Relaxed structures: Ia-3 Gd2O3(110) on P-4m2 Ga2AsP(112) [zincblende (110)]

1 cell of Gd2O3(110) on 2 of Ga2AsP(112), with [1-11] along [20-1]; the film is strained by +3.5% and +3.2% in the plane and −2.2% along its normal. The learned potential PET-MAD placed the film on the substrate, for up to three pairs of terminations. DFT then relaxed up to 6 Å on each side of the interface, with the rest of the substrate held and the rest of the film rigid, and the same atoms of each slab alone.

The interface (24 As, 48 Ga, 40 Gd, 60 O and 24 P atoms), relaxed in r2SCAN+rVV10:
196
Lattice="5.5327 7.8446 0 -5.5327 7.8446 0 0 0 53.76" pbc="T T F"
As -2.576 5.832 6.704
As 2.957 5.832 6.704
P -2.615 9.689 6.825
P 2.917 9.689 6.825
Ga 1.821 3.817 7.38
Ga -3.797 7.78 7.416
Ga 1.735 7.78 7.416
Ga 1.821 11.661 7.38
Ga -1.369 9.684 8.845
Ga 4.163 9.684 8.845
As -0.007 3.853 8.935
Ga -1.406 5.849 8.881
As -0.007 11.698 8.935
Ga -1.406 13.693 8.881
P -0.003 7.756 8.974
P -0.003 15.601 8.974
Ga 1.387 3.877 10.94
P -2.746 5.8 10.881
P 2.787 5.8 10.881
Ga -4.122 7.736 10.895
Ga 1.411 7.736 10.895
As -2.737 9.735 10.889
As 2.796 9.735 10.889
Ga 1.387 11.722 10.94
Ga -1.383 5.769 12.825
Ga -1.383 13.613 12.825
P 0 3.842 12.86
As 0 7.764 12.86
Ga -1.383 9.76 12.894
Ga 4.15 9.76 12.894
P 0 11.687 12.86
As 0 15.609 12.86
Ga 1.383 3.817 14.787
As -2.766 5.813 14.821
As 2.766 5.813 14.821
P -2.766 9.735 14.821
P 2.766 9.735 14.821
Ga 1.383 11.662 14.787
Ga -4.15 7.809 14.855
Ga 1.383 7.809 14.855
Ga -1.383 9.711 16.748
Ga 4.15 9.711 16.748
As 0 3.862 16.782
Ga -1.383 5.858 16.817
P 0 7.784 16.782
As 0 11.707 16.782
Ga -1.383 13.702 16.817
P 0 15.629 16.782
P -2.766 5.833 18.743
P 2.766 5.833 18.743
Ga -4.15 7.76 18.709
Ga 1.383 7.76 18.709
As -2.766 9.755 18.743
As 2.766 9.755 18.743
Ga 1.383 3.907 18.778
Ga 1.383 11.751 18.778
P 0 3.882 20.704
Ga -1.383 5.809 20.67
As 0 7.804 20.704
Ga -1.383 9.8 20.739
Ga 4.15 9.8 20.739
P 0 11.727 20.704
Ga -1.383 13.653 20.67
As 0 15.649 20.704
Ga 1.383 3.858 22.631
Ga 1.383 11.702 22.631
As -2.766 5.853 22.666
As 2.766 5.853 22.666
Ga -4.15 7.849 22.7
Ga 1.383 7.849 22.7
P -2.766 9.776 22.666
P 2.766 9.776 22.666
As -0.022 3.885 24.598
P -0.007 7.817 24.606
Ga -1.387 9.74 24.589
Ga 4.125 9.727 24.638
As -0.005 11.73 24.604
P -0.01 15.656 24.599
Ga -1.385 5.884 24.673
Ga 4.141 5.892 24.674
Ga -4.149 7.762 26.489
Ga 1.384 3.96 26.554
P -2.769 5.83 26.609
P 2.755 5.89 26.615
Ga 1.288 7.784 26.577
As -2.8 9.787 26.557
Ga 1.419 11.732 26.554
As 2.796 9.728 26.719
Ga -1.216 13.662 28.426
P 0.135 3.938 28.52
Ga -1.319 5.76 28.523
Ga -1.335 9.861 28.483
P 0.064 11.73 28.462
Ga -1.05 1.962 28.586
As -5.337 7.757 28.567
As -0.041 7.81 28.611
O 3.59 5.818 30.172
O -2.327 9.962 30.163
O -2.255 5.679 30.286
O 3.719 9.839 30.352
Gd 2.065 11.422 30.397
Gd -3.092 7.834 30.475
Gd 2.313 7.822 30.483
Gd 2.012 4.242 30.704
O 1.065 6.187 31.115
O 1.091 9.551 31.067
O -4.756 7.76 31.924
Gd -0.747 10.056 32.058
O 0.831 12.08 32.059
O 0.299 3.731 32.195
Gd -0.712 5.845 32.238
Gd -0.722 13.755 32.215
O -1.848 7.979 32.34
Gd -0.69 1.681 32.45
O 3.389 7.692 32.508
O -2.167 11.9 32.542
Gd -3.535 7.573 33.917
O 0.785 6.132 33.999
O 0.344 9.789 33.99
Gd 1.612 3.959 34.127
O -2.215 5.581 34.073
O 3.337 10.157 34.113
Gd 1.68 11.792 34.151
O 0.793 1.721 34.264
Gd 1.982 8.139 34.288
O 0.358 13.844 34.262
O -2.225 11.697 35.649
Gd -0.756 6.193 35.733
O -2.293 8.052 35.738
O 3.648 7.718 35.862
Gd -0.783 1.995 35.958
Gd -0.785 9.839 35.959
O 0.319 4.118 36.055
O 0.726 11.629 36.181
Gd -0.813 13.485 36.183
O 0.659 7.984 36.268
Gd 1.985 3.686 37.589
O -1.906 5.833 37.646
O 3.194 10.082 37.646
O 0.651 1.662 37.762
Gd -3.218 7.872 37.812
Gd 2.361 7.872 37.814
O 0.65 14.082 37.861
O 3.183 5.66 37.985
O -1.925 9.916 37.974
Gd 1.994 12.066 38.034
Gd -0.804 2.267 39.441
O 0.724 4.136 39.444
O 0.65 7.766 39.356
O 0.324 11.642 39.564
Gd -0.785 5.915 39.665
Gd -0.782 13.76 39.665
O 3.647 8.036 39.767
O -2.29 7.697 39.886
Gd -0.764 9.565 39.887
O -2.215 4.069 39.975
Gd 1.971 7.609 41.296
O 0.785 14.019 41.346
O 0.357 1.921 41.357
Gd 1.648 3.961 41.519
O 3.317 5.598 41.468
Gd 1.604 11.806 41.516
O -2.22 10.173 41.568
O 0.342 5.999 41.683
Gd -3.553 8.149 41.742
O 0.77 9.597 41.685
O -2.233 3.871 43.005
O 3.256 8.071 43.07
Gd -0.756 14.057 43.091
Gd -0.787 1.991 43.286
O -1.884 7.71 43.251
Gd -0.792 9.841 43.307
O 0.287 11.969 43.385
Gd -0.844 5.608 43.5
O 0.682 3.783 43.557
O -4.865 8.016 43.633
O 3.524 5.855 44.925
Gd 1.911 11.526 44.949
O 0.66 9.548 45.044
O -2.372 10.109 45.007
O 0.628 6.213 45.235
Gd 2.284 7.902 45.152
O 3.579 9.893 45.247
O -2.342 5.659 45.348
Gd -3.141 7.894 45.268
Gd 1.887 4.179 45.522
O -4.936 7.831 46.58
Gd -0.89 10.227 46.645
O 0.564 12.025 46.579
O 0.053 3.78 46.848
Gd -0.803 5.93 46.784
Gd -0.896 13.721 46.783
Gd -0.749 1.582 46.945
O -1.476 8.027 46.903
O 3.335 7.779 47.089
O -2.163 11.96 47.165

The strained slab of Ia-3 Gd2O3(110) alone (40 Gd and 60 O atoms), relaxed in r2SCAN+rVV10:
100
Lattice="5.5327 7.8446 0 -5.5327 7.8446 0 0 0 30.24" pbc="T T F"
O 3.632 5.939 6.631
O -2.608 10.025 6.748
Gd 2.08 11.41 6.741
O 0.786 9.568 6.813
O -2.503 5.66 6.935
Gd 2.358 7.831 6.926
Gd -3.102 7.869 6.928
O 3.573 9.93 7.008
Gd 2.126 4.308 7.075
O 0.858 6.254 7.09
O -4.825 7.782 8.218
Gd -0.791 10.075 8.27
O 0.743 11.941 8.381
O 0.344 3.774 8.51
Gd -0.761 5.817 8.489
Gd -0.735 13.768 8.542
O -1.857 7.98 8.677
Gd -0.703 1.738 8.815
O 3.326 7.693 8.896
O -2.186 11.981 8.895
O 0.79 6.14 10.291
Gd -3.534 7.562 10.269
O 0.335 9.746 10.263
O -2.221 5.573 10.415
Gd 1.606 3.963 10.46
O 3.33 10.168 10.489
Gd 1.664 11.779 10.468
O 0.818 1.72 10.625
O 0.386 13.838 10.609
Gd 1.962 8.129 10.668
O -2.221 11.68 11.978
Gd -0.752 6.176 12.062
O -2.29 8.035 12.067
O 3.651 7.701 12.191
Gd -0.78 1.978 12.287
Gd -0.781 9.822 12.288
O 0.323 4.101 12.384
O 0.729 11.612 12.51
Gd -0.809 13.468 12.512
O 0.662 7.966 12.597
Gd 1.989 3.668 13.918
O -1.903 5.816 13.975
O 3.198 10.065 13.975
O 0.655 1.645 14.091
Gd -3.215 7.854 14.141
Gd 2.365 7.854 14.143
O 0.654 14.065 14.19
O 3.187 5.643 14.314
O -1.922 9.899 14.303
Gd 1.998 12.049 14.363
O 0.654 7.748 15.685
Gd -0.8 2.25 15.77
O 0.728 4.119 15.773
O 0.327 11.625 15.893
Gd -0.782 5.898 15.994
Gd -0.778 13.743 15.994
O 3.651 8.019 16.095
O -2.286 7.68 16.215
Gd -0.761 9.547 16.216
O -2.212 4.052 16.304
Gd 1.975 7.592 17.625
O 0.361 1.904 17.686
O 0.789 14.002 17.675
Gd 1.652 3.944 17.848
O 3.321 5.581 17.797
Gd 1.608 11.789 17.845
O -2.216 10.156 17.897
O 0.346 5.982 18.012
O 0.774 9.58 18.014
Gd -3.549 8.132 18.071
O -2.23 3.854 19.334
O 3.26 8.053 19.399
Gd -0.752 14.04 19.42
Gd -0.784 1.974 19.615
O -1.88 7.693 19.58
Gd -0.789 9.823 19.636
O 0.291 11.952 19.714
Gd -0.84 5.591 19.829
O 0.686 3.766 19.886
O -4.861 7.999 19.962
O 3.528 5.838 21.254
O -2.368 10.092 21.336
Gd 1.915 11.509 21.278
O 0.663 9.531 21.373
Gd 2.288 7.885 21.481
O 0.632 6.196 21.564
Gd -3.138 7.877 21.597
O 3.583 9.876 21.576
O -2.338 5.642 21.677
Gd 1.89 4.162 21.851
O -4.932 7.814 22.909
O 0.568 12.008 22.908
Gd -0.887 10.21 22.974
Gd -0.8 5.913 23.113
Gd -0.892 13.703 23.112
O 0.057 3.763 23.177
O -1.472 8.01 23.232
Gd -0.746 1.565 23.274
O 3.339 7.762 23.418
O -2.16 11.943 23.494

The interface (24 As, 48 Ga, 40 Gd, 60 O and 24 P atoms), relaxed in r2SCAN+rVV10:
196
Lattice="5.5327 7.8446 0 -5.5327 7.8446 0 0 0 53.76" pbc="T T F"
As -2.576 5.832 6.677
As 2.957 5.832 6.677
P -2.615 9.689 6.798
P 2.917 9.689 6.798
Ga 1.821 3.817 7.353
Ga -3.797 7.78 7.389
Ga 1.735 7.78 7.389
Ga 1.821 11.661 7.353
Ga -1.369 9.684 8.818
Ga 4.163 9.684 8.818
As -0.007 3.853 8.908
Ga -1.406 5.849 8.854
P -0.003 7.756 8.947
As -0.007 11.698 8.908
Ga -1.406 13.693 8.854
P -0.003 15.601 8.947
Ga 1.387 3.877 10.914
P -2.746 5.8 10.854
P 2.787 5.8 10.854
Ga -4.122 7.736 10.868
Ga 1.411 7.736 10.868
As -2.737 9.735 10.862
As 2.796 9.735 10.862
Ga 1.387 11.722 10.914
P 0 3.842 12.833
Ga -1.383 5.769 12.799
As 0 7.764 12.833
P 0 11.687 12.833
Ga -1.383 13.613 12.799
As 0 15.609 12.833
Ga -1.383 9.76 12.867
Ga 4.15 9.76 12.867
Ga 1.383 3.817 14.76
As -2.766 5.813 14.794
As 2.766 5.813 14.794
Ga -4.15 7.809 14.829
Ga 1.383 7.809 14.829
P -2.766 9.735 14.794
P 2.766 9.735 14.794
Ga 1.383 11.662 14.76
Ga -1.383 9.711 16.721
Ga 4.15 9.711 16.721
As 0 3.862 16.755
Ga -1.383 5.858 16.79
P 0 7.784 16.755
As 0 11.707 16.755
Ga -1.383 13.702 16.79
P 0 15.629 16.755
P -2.766 5.833 18.716
P 2.766 5.833 18.716
Ga -4.15 7.76 18.682
Ga 1.383 7.76 18.682
As -2.766 9.755 18.716
As 2.766 9.755 18.716
Ga 1.383 3.907 18.751
Ga 1.383 11.751 18.751
Ga -1.383 5.809 20.643
Ga -1.383 13.653 20.643
P 0 3.882 20.677
As 0 7.804 20.677
Ga -1.383 9.8 20.712
Ga 4.15 9.8 20.712
P 0 11.727 20.677
As 0 15.649 20.677
Ga 1.383 3.858 22.604
As -2.766 5.853 22.639
As 2.766 5.853 22.639
P -2.766 9.776 22.639
P 2.766 9.776 22.639
Ga 1.383 11.702 22.604
Ga -4.15 7.849 22.673
Ga 1.383 7.849 22.673
Ga -1.373 9.752 24.543
As -0.008 3.879 24.573
Ga -1.381 5.87 24.64
P -0.01 7.808 24.59
Ga 4.12 9.733 24.594
As 0.007 11.741 24.601
P -0.011 15.666 24.571
Ga 4.141 5.893 24.654
Ga -4.136 7.747 26.454
Ga 1.331 7.767 26.54
As -2.819 9.815 26.529
Ga 1.334 4.005 26.576
P -2.766 5.845 26.565
P 2.78 5.878 26.623
As 2.777 9.735 26.632
Ga 1.417 11.757 26.58
Ga -0.978 9.826 28.045
Ga -1.17 13.717 28.447
Ga -1.114 1.922 28.483
P 0.015 3.955 28.492
As -5.292 7.784 28.522
Ga -1.444 5.78 28.552
As -0.003 7.757 28.622
P 0.128 11.758 28.597
O -2.344 5.746 30.25
O 3.624 5.956 30.189
O 3.597 9.661 30.175
Gd 2.13 4.218 30.47
Gd 2.187 7.825 30.677
Gd -3.261 7.915 30.672
Gd 2.214 11.415 30.792
O 1.44 2.115 30.959
O 1.03 5.893 31.222
O 1.022 9.582 31.175
Gd -0.459 1.703 32.092
O -1.677 8.043 32.232
O -2.09 11.736 32.247
Gd -0.883 5.856 32.342
O -4.661 7.484 32.288
Gd -0.85 13.689 32.352
O -1.735 3.667 32.46
O 3.473 7.88 32.531
O 0.819 12.116 32.475
Gd -0.505 10.075 32.636
O 0.709 2.103 34.011
O 0.769 5.751 33.98
Gd -3.256 8.103 34.048
Gd 2.221 3.916 34.235
O 1.163 9.639 34.197
Gd 2.244 11.743 34.247
O -2.197 6.012 34.317
O 3.74 5.697 34.439
Gd 2.212 7.55 34.456
O -1.886 9.884 34.559
Gd -0.525 5.583 35.866
O -4.444 7.739 35.927
O 0.661 11.993 35.916
O -1.871 3.572 36.038
Gd -0.202 1.935 36.089
O 3.666 8.147 36.138
Gd -0.158 9.78 36.086
O 1.104 3.973 36.254
O 0.676 7.571 36.255
Gd -0.534 13.968 36.312
O -1.862 9.671 37.633
O -1.793 6.026 37.721
Gd 2.202 12.011 37.716
O 3.331 5.692 37.845
Gd -3.302 7.813 37.942
Gd 2.229 7.814 37.941
O 1.127 9.937 38.038
O 0.72 1.758 38.164
Gd 2.259 3.614 38.166
O 0.787 13.802 38.251
O -2.18 3.807 39.629
O 3.784 8.056 39.629
Gd -0.539 9.504 39.572
O 0.795 7.48 39.745
O 0.796 4.211 39.844
Gd -0.868 5.846 39.795
Gd -0.915 13.69 39.797
Gd -0.548 2.195 40.017
O -2.162 7.89 39.957
O -1.738 11.479 39.968
O 0.796 13.584 41.339
Gd 2.25 8.086 41.424
O 0.722 9.954 41.427
O 1.122 1.772 41.547
Gd 2.228 3.89 41.648
Gd 2.231 11.734 41.648
O 3.331 6.01 41.75
O -1.797 5.671 41.87
Gd -3.322 7.539 41.87
O 3.661 9.887 41.958
Gd -0.508 13.427 43.225
O 0.645 4.168 43.268
O 1.054 7.711 43.276
Gd -0.151 1.9 43.434
Gd -0.217 9.775 43.423
O -1.875 11.374 43.398
O -1.855 8.143 43.484
Gd -0.544 6.155 43.621
O -4.859 7.568 43.591
O 1.109 11.802 43.634
O 3.643 6.017 44.951
O 3.636 9.56 44.961
Gd 2.148 4.134 45.063
O -2.253 5.733 45.18
O 1.106 2.097 45.349
Gd 2.189 7.78 45.327
Gd -3.334 7.894 45.384
O 0.72 9.596 45.484
Gd 2.229 11.472 45.599
O 0.728 5.94 45.656
O -4.955 7.463 46.745
Gd -0.696 1.544 46.762
O -2.134 11.649 46.827
Gd -1.012 5.839 46.898
O -1.583 8.059 46.915
Gd -0.901 13.731 46.891
O 0.636 11.982 47.006
O -1.472 3.685 47.085
Gd -0.661 10.163 47.055
O 3.363 7.759 47.191

The strained slab of Ia-3 Gd2O3(110) alone (40 Gd and 60 O atoms), relaxed in r2SCAN+rVV10:
100
Lattice="5.5327 7.8446 0 -5.5327 7.8446 0 0 0 30.24" pbc="T T F"
O 3.627 9.634 6.625
O 3.696 5.96 6.696
Gd 2.227 4.294 6.837
O -2.577 5.711 6.905
O 1.394 2.117 6.983
Gd -3.264 7.815 7.021
Gd 2.349 7.858 7.007
O 0.865 9.555 7.22
Gd 2.334 11.371 7.159
O 0.886 5.894 7.269
Gd -0.438 1.719 8.322
O -1.738 8.065 8.499
Gd -0.932 5.846 8.592
O -4.689 7.529 8.602
O -2.128 11.703 8.582
Gd -0.822 13.685 8.685
O -1.717 3.635 8.829
O 0.801 12.032 8.793
O 3.46 7.892 8.887
Gd -0.466 10.054 8.901
O 0.789 5.735 10.243
O 0.75 2.109 10.319
Gd -3.256 8.119 10.368
O 1.165 9.615 10.469
Gd 2.233 3.903 10.577
O -2.199 6.017 10.627
Gd 2.244 11.746 10.562
O 3.737 5.684 10.776
Gd 2.215 7.531 10.772
O -1.86 9.863 10.86
Gd -0.523 5.58 12.17
O -4.442 7.736 12.231
O 0.663 11.99 12.221
O -1.87 3.569 12.342
Gd -0.2 1.931 12.393
O 3.667 8.143 12.442
Gd -0.157 9.777 12.39
O 1.105 3.97 12.558
O 0.678 7.567 12.559
Gd -0.532 13.965 12.616
O -1.86 9.668 13.937
O -1.792 6.022 14.025
Gd 2.204 12.008 14.02
O 3.333 5.689 14.149
Gd -3.3 7.809 14.246
Gd 2.231 7.81 14.245
O 1.129 9.933 14.342
O 0.722 1.755 14.468
Gd 2.261 3.611 14.47
O 0.789 13.799 14.555
O -2.179 3.803 15.933
O 3.786 8.053 15.933
Gd -0.537 9.501 15.876
O 0.797 7.477 16.049
O 0.798 4.208 16.149
Gd -0.867 5.842 16.099
Gd -0.913 13.687 16.101
Gd -0.547 2.192 16.321
O -2.16 7.886 16.261
O -1.736 11.475 16.272
O 0.798 13.581 17.643
Gd 2.252 8.082 17.728
O 0.724 9.951 17.731
O 1.124 1.768 17.851
Gd 2.229 3.886 17.952
Gd 2.233 11.731 17.953
O 3.333 6.006 18.054
O -1.795 5.668 18.174
Gd -3.321 7.535 18.175
O 3.663 9.884 18.262
Gd -0.506 13.423 19.529
O 0.647 4.164 19.572
O 1.056 7.708 19.58
Gd -0.149 1.896 19.738
Gd -0.216 9.771 19.727
O -1.874 11.37 19.702
O -1.853 8.14 19.788
Gd -0.542 6.152 19.925
O -4.857 7.565 19.895
O 1.111 11.799 19.939
O 3.645 6.013 21.255
O 3.638 9.557 21.265
Gd 2.149 4.131 21.367
O -2.251 5.73 21.484
Gd 2.191 7.777 21.632
O 1.108 2.093 21.653
Gd -3.332 7.891 21.688
O 0.721 9.593 21.789
Gd 2.23 11.469 21.903
O 0.729 5.936 21.96
O -4.953 7.46 23.05
Gd -0.694 1.541 23.066
O -2.132 11.645 23.131
Gd -1.01 5.835 23.202
O -1.581 8.056 23.22
Gd -0.899 13.727 23.195
O 0.637 11.978 23.31
O -1.471 3.681 23.389
Gd -0.659 10.159 23.359
O 3.365 7.756 23.495
